Relaxed structures: P63/mmc Ti(0001) on Pm-3m YZn(111)

3 cells of Ti(0001) on 1 of YZn(111), with [01-10] along [10-1]; the film is strained by −1.0% and −1.0% in the plane and +0.7% along its normal. The learned potential PET-MAD placed the film on the substrate, for up to three pairs of terminations. DFT then relaxed up to 6 Å on each side of the interface, with the rest of the substrate held and the rest of the film rigid, and the same atoms of each slab alone.

The interface (Ti15Y6Zn6), relaxed in r2SCAN+rVV10:
27
Lattice="5.0246 0 0 -2.5123 4.3514 0 0 0 35.84" pbc="T T F"
Y 2.509 4.349 6.839
Zn -0.001 2.898 7.722
Y 2.515 1.448 8.772
Zn 0.002 0 9.798
Y -0.001 2.899 10.844
Zn 2.512 1.45 11.851
Y -2.504 4.35 12.884
Zn 0.004 2.9 13.826
Y 2.517 1.456 14.845
Y 0.025 2.912 16.951
Zn 0.034 0.011 17.485
Zn 2.521 1.46 17.772
Ti 0.849 1.43 19.912
Ti -1.642 2.881 19.913
Ti 0.856 4.312 19.915
Ti -0.82 1.423 22.146
Ti 1.7 2.868 22.147
Ti -0.823 4.328 22.148
Ti 0.851 1.415 24.506
Ti 3.363 2.866 24.506
Ti 0.851 4.316 24.506
Ti 4.2 1.411 26.875
Ti 1.688 2.861 26.875
Ti -0.825 4.312 26.875
Ti 0.848 1.41 29.061
Ti 3.361 2.86 29.061
Ti 0.848 4.311 29.061

The strained slab of P63/mmc Ti(0001) alone (Ti15), relaxed in r2SCAN+rVV10:
15
Lattice="5.0246 0 0 -2.5123 4.3514 0 0 0 22.4" pbc="T T F"
Ti 0.857 1.442 6.655
Ti -1.655 2.891 6.658
Ti 0.859 4.343 6.657
Ti -0.816 1.443 8.825
Ti 1.695 2.893 8.823
Ti -0.816 4.345 8.822
Ti 0.86 1.444 11.201
Ti -1.652 2.895 11.201
Ti 0.86 4.345 11.201
Ti -0.816 1.44 13.57
Ti 1.697 2.89 13.57
Ti -0.816 4.341 13.57
Ti 0.858 1.439 15.756
Ti -1.655 2.889 15.756
Ti 0.858 4.34 15.756

The interface (Ti15Y6Zn6), relaxed in r2SCAN+rVV10:
27
Lattice="5.0246 0 0 -2.5123 4.3514 0 0 0 35.84" pbc="T T F"
Zn 0 2.901 6.889
Y 2.513 1.448 7.543
Zn 2.51 4.349 8.463
Y -0.001 2.898 9.638
Zn 2.514 1.452 10.628
Y 0 0 11.653
Zn -0.002 2.9 12.719
Y 2.525 1.445 13.727
Zn -2.493 4.344 14.627
Y 0.017 2.897 15.776
Zn 2.535 1.445 16.894
Y -2.49 4.35 17.673
Ti 2.543 1.454 19.624
Ti 0.026 2.909 19.553
Ti -2.492 4.345 20.269
Ti 0.923 1.583 22.093
Ti -1.58 2.771 22.114
Ti 0.702 4.348 22.111
Ti 0.017 0.001 24.433
Ti 2.53 1.452 24.433
Ti 0.017 2.902 24.433
Ti 0.854 1.447 26.802
Ti -1.659 2.898 26.802
Ti 0.854 4.348 26.802
Ti 2.527 1.446 28.988
Ti 0.014 2.897 28.988
Ti -2.498 4.347 28.988
